Relaxed point defects in OC35Al2Si34 (Amm2)

Each is one defect in a periodic cell, named by the atoms that it adds and removes. Nearby atoms may have rearranged, and its site needn't be the most stable one. Unless it was free, the lattice is the bulk crystal's, which may come from another functional.

Si in place of one O atom (Al6C105O2Si103, charge -1, atomic moments summing to 0.5 μB), relaxed in r2SCAN:
216
Lattice="0 0 8.7354 0 -9.2471 4.3677 27.776 0 0" pbc="T T T"
C 3.207 0 0.004
C 6.249 0 0.003
C 9.299 0 0.002
C 12.358 0 0.001
C 15.419 0 0.001
C 18.478 0 0.002
C 21.529 0 0.003
C 24.571 0 0.004
Si 3.143 -1.544 1.098
Si 6.222 -1.543 1.093
Si 9.289 -1.542 1.091
Si 12.355 -1.542 1.091
Si 15.422 -1.542 1.091
Si 18.489 -1.542 1.091
Si 21.556 -1.543 1.092
Si 24.635 -1.545 1.098
Al 0.001 -1.765 1.299
C 1.628 -4.633 2.201
C 7.758 -4.624 2.184
C 10.823 -4.624 2.184
C 13.889 -4.624 2.184
C 16.955 -4.624 2.184
C 20.02 -4.624 2.184
C 26.15 -4.633 2.201
C 4.698 -1.543 2.185
C 7.762 -1.542 2.185
C 10.825 -1.542 2.185
C 13.889 -1.542 2.185
C 16.952 -1.542 2.185
C 20.015 -1.542 2.185
C 23.079 -1.543 2.185
C 1.684 -1.566 2.273
C 26.093 -1.566 2.273
Si 1.691 -3.108 3.221
Si 26.087 -3.108 3.221
Si 1.581 -6.184 3.259
Si 4.67 -6.17 3.278
Si 7.749 -6.165 3.275
Si 10.82 -6.165 3.275
Si 13.889 -6.165 3.275
Si 16.958 -6.165 3.275
Si 20.029 -6.165 3.275
Si 23.108 -6.17 3.278
Si 26.196 -6.184 3.259
Si 4.686 -3.092 3.266
Si 7.751 -3.083 3.273
Si 10.82 -3.083 3.275
Si 13.889 -3.083 3.275
Si 16.958 -3.083 3.275
Si 20.027 -3.083 3.273
Si 23.091 -3.092 3.266
Si 1.587 0 3.296
Si 4.681 -0.001 3.273
Si 7.754 -0.001 3.274
Si 10.822 0 3.275
Si 13.889 0 3.275
Si 16.956 -0.001 3.275
Si 20.024 -0.001 3.274
Si 23.097 -0.001 3.273
Si 26.191 0.001 3.296
C 0.001 -6.151 4.22
O 0.001 -3.091 4.244
C 0.001 -0.001 4.23
C 3.135 -6.175 4.374
C 6.22 -6.164 4.369
C 9.289 -6.165 4.368
C 12.356 -6.165 4.368
C 15.422 -6.165 4.368
C 18.488 -6.165 4.368
C 21.558 -6.164 4.369
C 24.643 -6.175 4.374
C 3.146 -3.12 4.38
C 6.221 -3.083 4.369
C 9.29 -3.083 4.368
C 12.356 -3.083 4.368
C 15.422 -3.083 4.368
C 18.488 -3.083 4.368
C 21.556 -3.083 4.369
C 24.631 -3.12 4.38
C 3.165 0 4.371
C 6.229 0 4.367
C 9.293 0 4.368
C 12.357 0 4.369
C 15.42 0 4.369
C 18.485 0 4.368
C 21.549 0 4.367
C 24.613 0 4.371
Al 0.001 -4.648 5.438
Si 3.176 -1.557 5.433
Si 24.602 -1.557 5.433
Si 3.142 -7.704 5.466
Si 6.222 -7.706 5.46
Si 9.289 -7.706 5.459
Si 12.355 -7.706 5.459
Si 15.422 -7.706 5.459
Si 18.489 -7.706 5.459
Si 21.555 -7.706 5.46
Si 24.635 -7.704 5.466
Si 3.143 -4.65 5.471
Si 6.216 -4.624 5.459
Si 9.285 -4.624 5.459
Si 12.354 -4.624 5.459
Si 15.423 -4.624 5.459
Si 18.492 -4.624 5.459
Si 21.561 -4.624 5.459
Si 24.635 -4.65 5.471
Al 0.001 -1.483 5.461
Si 6.227 -1.541 5.459
Si 9.29 -1.542 5.458
Si 12.356 -1.542 5.459
Si 15.422 -1.542 5.459
Si 18.488 -1.542 5.458
Si 21.551 -1.541 5.459
Al 0.001 -7.482 5.669
C 1.692 -1.594 6.485
C 26.086 -1.594 6.485
C 4.709 -1.544 6.548
C 23.068 -1.544 6.548
C 1.685 -7.679 6.643
C 4.699 -7.705 6.552
C 7.763 -7.705 6.553
C 10.825 -7.706 6.553
C 13.889 -7.706 6.553
C 16.952 -7.706 6.553
C 20.015 -7.705 6.553
C 23.079 -7.705 6.552
C 26.093 -7.679 6.643
C 1.627 -4.612 6.568
C 4.694 -4.622 6.552
C 7.758 -4.623 6.552
C 10.823 -4.624 6.552
C 13.889 -4.624 6.552
C 16.955 -4.624 6.552
C 20.02 -4.623 6.552
C 23.083 -4.622 6.552
C 26.151 -4.612 6.568
C 7.766 -1.542 6.552
C 10.826 -1.542 6.552
C 13.889 -1.541 6.552
C 16.951 -1.542 6.552
C 20.012 -1.542 6.552
Si 4.686 -6.157 7.633
Si 7.751 -6.165 7.641
Si 10.82 -6.165 7.642
Si 13.889 -6.165 7.643
Si 16.958 -6.165 7.642
Si 20.027 -6.165 7.641
Si 23.091 -6.157 7.633
Si 1.692 -6.137 7.59
Si 26.086 -6.137 7.59
Si 1.581 -3.063 7.627
Si 4.67 -3.079 7.646
Si 7.749 -3.083 7.643
Si 10.82 -3.083 7.643
Si 13.889 -3.083 7.643
Si 16.958 -3.083 7.643
Si 20.029 -3.083 7.643
Si 23.108 -3.079 7.645
Si 26.197 -3.063 7.627
Si 4.719 -0.001 7.644
Si 7.765 -0.001 7.642
Si 10.825 0 7.643
Si 13.889 -0.001 7.643
Si 16.953 0 7.643
Si 20.012 -0.001 7.642
Si 23.059 -0.001 7.644
O 0.001 -6.157 8.613
C 0.001 -3.098 8.591
C 6.221 -6.165 8.736
C 9.289 -6.164 8.736
C 12.356 -6.165 8.736
C 15.422 -6.165 8.736
C 18.488 -6.164 8.736
C 21.557 -6.165 8.736
C 3.147 -6.128 8.748
C 24.63 -6.128 8.747
C 3.135 -3.074 8.742
C 6.22 -3.083 8.736
C 9.289 -3.083 8.736
C 12.356 -3.083 8.736
C 15.422 -3.083 8.736
C 18.488 -3.083 8.736
C 21.558 -3.083 8.736
C 24.642 -3.074 8.742
Al 0.001 -7.767 9.83
Si 3.176 -7.691 9.801
Si 6.227 -7.708 9.826
Si 9.29 -7.706 9.826
Si 12.356 -7.706 9.827
Si 15.422 -7.706 9.827
Si 18.488 -7.706 9.826
Si 21.551 -7.708 9.826
Si 24.601 -7.691 9.801
Al 0.001 -4.601 9.808
Si 3.144 -4.599 9.84
Si 6.216 -4.624 9.827
Si 9.286 -4.624 9.826
Si 12.354 -4.624 9.827
Si 15.423 -4.624 9.826
Si 18.492 -4.624 9.826
Si 21.561 -4.624 9.827
Si 24.634 -4.599 9.84
C 1.693 -7.65 10.853
C 4.71 -7.704 10.915
C 7.766 -7.706 10.92
C 10.826 -7.706 10.92
C 13.889 -7.706 10.92
C 16.952 -7.706 10.92
C 20.012 -7.706 10.92
C 23.068 -7.704 10.915
C 26.084 -7.65 10.853
C 4.694 -4.626 10.92
C 23.083 -4.627 10.92
Si 1.811 -9.246 11.821
Si 25.967 -9.246 11.821
Si 0.001 -9.245 12.989

Si in place of one Al atom (Al11C210O6Si205, charge +1), relaxed in r2SCAN:
432
Lattice="0 12.3294 0 0 3.0824 13.1032 27.776 3.0824 4.3677" pbc="T T T"
Si 6.192 1.543 1.097
Si -0.001 1.619 1.082
Si 3.122 1.552 1.081
Al -0.001 4.593 1.073
Si 3.124 4.616 1.098
Si 6.198 4.622 1.097
Si 3.12 7.718 1.098
Si 6.198 7.707 1.097
Al 0 7.763 1.072
Al -0.001 10.739 1.082
Si 3.122 10.77 1.099
Si 6.198 10.784 1.098
C 1.538 1.535 2.144
C 4.641 1.539 2.188
C 7.727 1.54 2.189
C 10.808 1.541 2.187
C 13.887 1.541 2.186
C 1.608 4.635 2.19
C 4.659 4.624 2.186
C 7.732 4.623 2.188
C 10.809 4.623 2.186
C 13.887 4.623 2.185
C 1.611 7.699 2.196
C 4.66 7.704 2.186
C 7.734 7.705 2.188
C 10.81 7.705 2.186
C 13.888 7.706 2.185
C 1.612 10.792 2.197
C 4.66 10.788 2.187
C 7.733 10.788 2.189
C 10.81 10.788 2.187
C 13.888 10.788 2.185
Si 1.622 3.099 3.184
Si 1.641 9.243 3.188
Si 4.646 3.083 3.272
Si 7.727 3.082 3.279
Si 10.807 3.082 3.278
Si 13.887 3.083 3.277
Si 16.967 3.083 3.278
Si 20.045 3.082 3.278
Si 1.565 6.17 3.27
Si 4.653 6.166 3.281
Si 7.733 6.165 3.279
Si 10.81 6.165 3.277
Si 13.888 6.165 3.276
Si 16.966 6.165 3.277
Si 20.043 6.165 3.279
Si 4.651 9.245 3.275
Si 7.729 9.246 3.279
Si 10.809 9.247 3.277
Si 13.888 9.247 3.276
Si 16.968 9.247 3.276
Si 20.046 9.247 3.277
Si 1.553 12.314 3.267
Si 4.649 12.326 3.28
Si 7.731 12.328 3.28
Si 10.809 12.329 3.278
Si 13.887 12.329 3.276
Si 16.965 12.33 3.277
Si 20.042 12.329 3.279
O 0 3.083 4.215
C 0 6.165 4.222
O 0 9.248 4.227
C 0 12.331 4.224
C 3.06 3.073 4.368
C 6.176 3.081 4.373
C 9.265 3.082 4.372
C 12.347 3.082 4.37
C 15.427 3.083 4.37
C 18.509 3.083 4.372
C 21.593 3.082 4.376
C 24.692 3.08 4.386
C 3.113 6.163 4.371
C 6.193 6.164 4.372
C 9.271 6.164 4.371
C 12.349 6.164 4.369
C 15.428 6.165 4.369
C 18.506 6.164 4.371
C 21.584 6.164 4.373
C 24.659 6.165 4.375
C 3.074 9.247 4.383
C 6.181 9.246 4.374
C 9.267 9.247 4.372
C 12.348 9.247 4.369
C 15.428 9.247 4.369
C 18.509 9.247 4.371
C 21.593 9.247 4.374
C 24.699 9.247 4.383
C 3.103 12.337 4.36
C 6.189 12.33 4.371
C 9.269 12.329 4.372
C 12.348 12.329 4.37
C 15.426 12.33 4.369
C 18.504 12.33 4.371
C 21.581 12.329 4.372
C 24.66 12.329 4.373
Al 0 1.488 5.444
Si 24.654 4.635 5.449
Al 0 4.682 5.442
Al 0 7.656 5.438
Al 0 10.835 5.439
Si 3.113 1.528 5.464
Si 3.113 4.634 5.461
Si 6.195 4.625 5.463
Si 9.271 4.624 5.463
Si 12.349 4.624 5.461
Si 15.428 4.624 5.461
Si 18.506 4.624 5.463
Si 21.584 4.625 5.465
Si 3.117 7.693 5.466
Si 6.195 7.704 5.465
Si 9.272 7.705 5.463
Si 12.349 7.706 5.461
Si 15.428 7.706 5.46
Si 18.504 7.706 5.462
Si 21.578 7.705 5.465
Si 24.652 7.699 5.466
Si 3.113 10.801 5.463
Si 6.194 10.789 5.464
Si 9.271 10.788 5.463
Si 12.349 10.788 5.46
Si 15.427 10.788 5.46
Si 18.503 10.788 5.462
Si 21.578 10.79 5.465
Si 24.655 10.801 5.466
Si 6.194 13.868 5.465
Si 9.271 13.87 5.463
Si 12.348 13.87 5.461
Si 15.426 13.871 5.461
Si 18.503 13.87 5.463
Si 21.578 13.867 5.465
Si 24.653 13.853 5.467
C 4.654 4.619 6.549
C 26.237 4.617 6.512
C 1.61 4.614 6.565
C 7.731 4.622 6.555
C 10.81 4.623 6.554
C 13.889 4.623 6.553
C 16.968 4.623 6.555
C 20.049 4.623 6.557
C 23.134 4.622 6.555
C 1.61 7.713 6.566
C 4.657 7.706 6.554
C 7.732 7.705 6.555
C 10.81 7.705 6.554
C 13.889 7.706 6.553
C 16.967 7.706 6.554
C 20.043 7.706 6.556
C 23.117 7.707 6.554
C 26.167 7.718 6.558
C 1.609 10.781 6.567
C 4.653 10.789 6.551
C 7.731 10.788 6.555
C 10.81 10.788 6.554
C 13.888 10.788 6.553
C 16.965 10.788 6.554
C 20.042 10.788 6.556
C 23.116 10.787 6.554
C 26.165 10.781 6.564
C 1.609 13.878 6.567
C 4.654 13.872 6.551
C 7.731 13.87 6.556
C 10.809 13.87 6.555
C 13.887 13.871 6.553
C 16.965 13.871 6.554
C 20.042 13.871 6.556
C 23.116 13.871 6.555
C 26.163 13.875 6.566
Si 1.564 3.082 7.638
Si 4.651 3.082 7.647
Si 7.733 3.082 7.647
Si 10.81 3.082 7.646
Si 13.888 3.082 7.644
Si 16.967 3.082 7.646
Si 1.639 6.164 7.554
Si 4.649 6.163 7.639
Si 7.728 6.164 7.645
Si 10.809 6.165 7.645
Si 13.889 6.165 7.644
Si 16.969 6.165 7.645
Si 20.049 6.165 7.646
Si 23.13 6.166 7.64
Si 26.154 6.181 7.552
Si 1.562 9.246 7.639
Si 4.649 9.246 7.648
Si 7.731 9.247 7.646
Si 10.81 9.246 7.645
Si 13.888 9.247 7.644
Si 16.966 9.247 7.645
Si 20.042 9.248 7.647
Si 23.122 9.249 7.649
Si 26.211 9.252 7.638
Si 1.638 12.328 7.557
Si 4.647 12.33 7.641
Si 7.728 12.328 7.645
Si 10.808 12.329 7.645
Si 13.888 12.329 7.644
Si 16.967 12.329 7.645
Si 20.046 12.329 7.646
Si 23.125 12.328 7.642
Si 26.135 12.326 7.557
Si 20.045 15.411 7.648
Si 23.126 15.409 7.648
Si 26.222 15.397 7.635
C 0 3.082 8.593
O 0 6.163 8.6
C 0 9.244 8.596
O 0 12.331 8.601
C 3.113 3.082 8.742
C 6.192 3.082 8.739
C 9.271 3.082 8.739
C 12.349 3.082 8.738
C 6.18 6.163 8.74
C 9.266 6.164 8.739
C 12.349 6.164 8.737
C 15.429 6.165 8.738
C 18.511 6.165 8.74
C 21.599 6.164 8.741
C 24.715 6.156 8.736
C 3.11 9.244 8.745
C 6.19 9.246 8.738
C 9.27 9.246 8.738
C 12.349 9.246 8.737
C 15.427 9.247 8.737
C 18.505 9.247 8.739
C 21.583 9.247 8.74
C 24.662 9.246 8.739
C 6.18 12.33 8.741
C 9.266 12.329 8.739
C 12.348 12.329 8.737
C 15.428 12.329 8.737
C 18.509 12.33 8.739
C 21.594 12.329 8.742
C 15.428 15.412 8.738
C 18.507 15.412 8.739
C 21.587 15.412 8.739
C 24.672 15.42 8.728
C 3.073 6.164 8.752
C 3.071 12.33 8.755
C 24.701 12.329 8.751
Al 0 4.572 9.802
Si 3.122 4.611 9.83
Si 6.197 4.621 9.83
Si 9.271 4.623 9.83
Si 12.349 4.623 9.829
Si 15.428 4.623 9.829
Si 18.505 4.623 9.831
Si 21.582 4.621 9.833
Si 24.663 4.61 9.832
Si 3.115 7.714 9.838
Si 6.195 7.707 9.83
Si 9.271 7.706 9.829
Si 12.349 7.706 9.828
Si 15.427 7.706 9.829
Si 18.505 7.707 9.83
Si 21.582 7.708 9.831
Si 24.663 7.717 9.829
Al 0 7.752 9.805
Al 0 10.738 9.806
Si 3.117 10.775 9.836
Si 6.196 10.786 9.83
Si 9.271 10.787 9.829
Si 12.349 10.787 9.828
Si 15.427 10.788 9.828
Si 18.504 10.788 9.83
Si 21.58 10.786 9.833
Si 24.658 10.775 9.834
Al 0 13.923 9.808
Si 3.12 13.884 9.835
Si 6.197 13.872 9.831
Si 9.272 13.87 9.83
Si 12.349 13.87 9.828
Si 15.427 13.87 9.829
Si 18.505 13.871 9.83
Si 21.582 13.872 9.832
Si 24.663 13.884 9.831
C 1.61 4.632 10.936
C 4.66 4.624 10.922
C 7.732 4.623 10.924
C 10.809 4.623 10.922
C 13.888 4.623 10.921
C 16.967 4.624 10.922
C 20.045 4.624 10.924
C 23.122 4.625 10.919
C 26.167 4.631 10.935
C 4.657 7.703 10.922
C 7.731 7.705 10.923
C 10.809 7.705 10.921
C 13.888 7.705 10.921
C 16.967 7.706 10.922
C 20.045 7.705 10.923
C 23.122 7.701 10.917
C 26.166 7.697 10.933
C 1.609 10.796 10.938
C 4.659 10.789 10.921
C 7.732 10.788 10.922
C 10.809 10.788 10.921
C 13.888 10.788 10.92
C 16.966 10.789 10.922
C 20.044 10.788 10.923
C 23.119 10.789 10.922
C 26.166 10.795 10.934
C 1.608 13.868 10.943
C 4.66 13.869 10.922
C 7.733 13.87 10.924
C 10.81 13.87 10.922
C 13.888 13.87 10.921
C 16.966 13.871 10.922
C 20.045 13.871 10.923
C 23.122 13.871 10.92
C 26.167 13.863 10.934
C 1.6 7.688 10.951
Si 1.673 3.088 11.916
Si 1.643 9.248 11.924
Si 26.136 9.247 11.922
Si 26.138 15.411 11.925
Si 1.582 6.153 12.01
Si 4.658 6.165 12.014
Si 7.733 6.164 12.014
Si 10.809 6.164 12.013
Si 13.887 6.165 12.012
Si 16.966 6.166 12.013
Si 20.044 6.165 12.015
Si 23.126 6.164 12.016
Si 26.212 6.165 12.006
Si 4.653 9.248 12.008
Si 7.729 9.247 12.012
Si 10.808 9.246 12.012
Si 13.888 9.247 12.012
Si 16.968 9.248 12.013
Si 20.048 9.247 12.013
Si 23.127 9.246 12.007
Si 1.565 12.331 12.01
Si 4.655 12.328 12.016
Si 7.734 12.328 12.014
Si 10.81 12.328 12.013
Si 13.888 12.329 12.012
Si 16.966 12.33 12.013
Si 20.045 12.33 12.014
Si 23.127 12.329 12.016
Si 26.213 12.328 12.007
Si 4.66 15.41 12.007
Si 7.731 15.411 12.014
Si 10.808 15.411 12.013
Si 13.888 15.412 12.012
Si 16.968 15.412 12.013
Si 20.048 15.411 12.013
Si 23.129 15.412 12.009
C 0 6.093 13.017
O 0 9.234 12.97
C 0 12.34 12.963
C 3.117 6.165 13.11
C 6.192 6.163 13.109
C 9.269 6.163 13.107
C 12.348 6.164 13.105
C 15.427 6.165 13.105
C 18.505 6.165 13.107
C 21.585 6.164 13.107
C 24.663 6.165 13.11
C 3.077 9.247 13.118
C 6.182 9.246 13.109
C 9.267 9.246 13.106
C 12.347 9.246 13.105
C 15.428 9.247 13.105
C 18.51 9.247 13.106
C 21.596 9.246 13.108
C 24.703 9.246 13.12
C 3.116 12.329 13.108
C 6.194 12.329 13.108
C 9.271 12.329 13.107
C 12.349 12.329 13.105
C 15.427 12.33 13.104
C 18.506 12.33 13.105
C 21.585 12.329 13.106
C 24.666 12.326 13.113
C 3.084 15.41 13.121
C 6.183 15.411 13.112
C 9.267 15.411 13.108
C 12.347 15.412 13.105
C 15.428 15.412 13.105
C 18.51 15.412 13.106
C 21.596 15.413 13.109
C 24.705 15.413 13.123
Si 9.269 4.623 14.199
Si 12.348 4.624 14.196
Si 15.427 4.624 14.196
Si 9.271 7.705 14.198
Si 12.348 7.706 14.196
Si 15.427 7.706 14.197
Si 18.505 7.706 14.198
Si 21.58 7.704 14.199
Si 24.654 7.693 14.199
Si 9.272 10.788 14.197
Si 12.349 10.788 14.196
Si 15.427 10.789 14.196
Si 18.505 10.789 14.197
Si 21.581 10.79 14.198
Si 24.661 10.797 14.206
Si 9.272 13.869 14.198
Si 12.349 13.87 14.196
Si 15.427 13.871 14.196
Si 18.505 13.87 14.197
Si 21.58 13.869 14.198
Si 24.659 13.857 14.204
Si 18.504 16.953 14.198
Si 21.579 16.954 14.199
Si 24.657 16.967 14.204
C 16.966 7.706 15.289
C 20.044 7.706 15.291
C 23.117 7.707 15.29
C 26.167 7.714 15.304
C 16.967 10.788 15.289
C 20.044 10.788 15.29
C 23.119 10.786 15.29
C 26.176 10.77 15.319
C 16.966 13.871 15.289
C 20.044 13.871 15.29
C 23.117 13.871 15.289
C 26.167 13.878 15.306
C 16.966 16.954 15.29
C 20.043 16.953 15.291
C 23.117 16.951 15.29
C 26.169 16.951 15.312
Si 26.107 6.171 16.288
Si 26.133 12.33 16.292
Si 23.117 6.163 16.375
Si 23.118 9.248 16.382
Si 26.194 9.235 16.377
Si 23.123 12.33 16.376
Si 23.121 15.41 16.384
Si 26.211 15.413 16.378
O 27.771 6.247 17.431
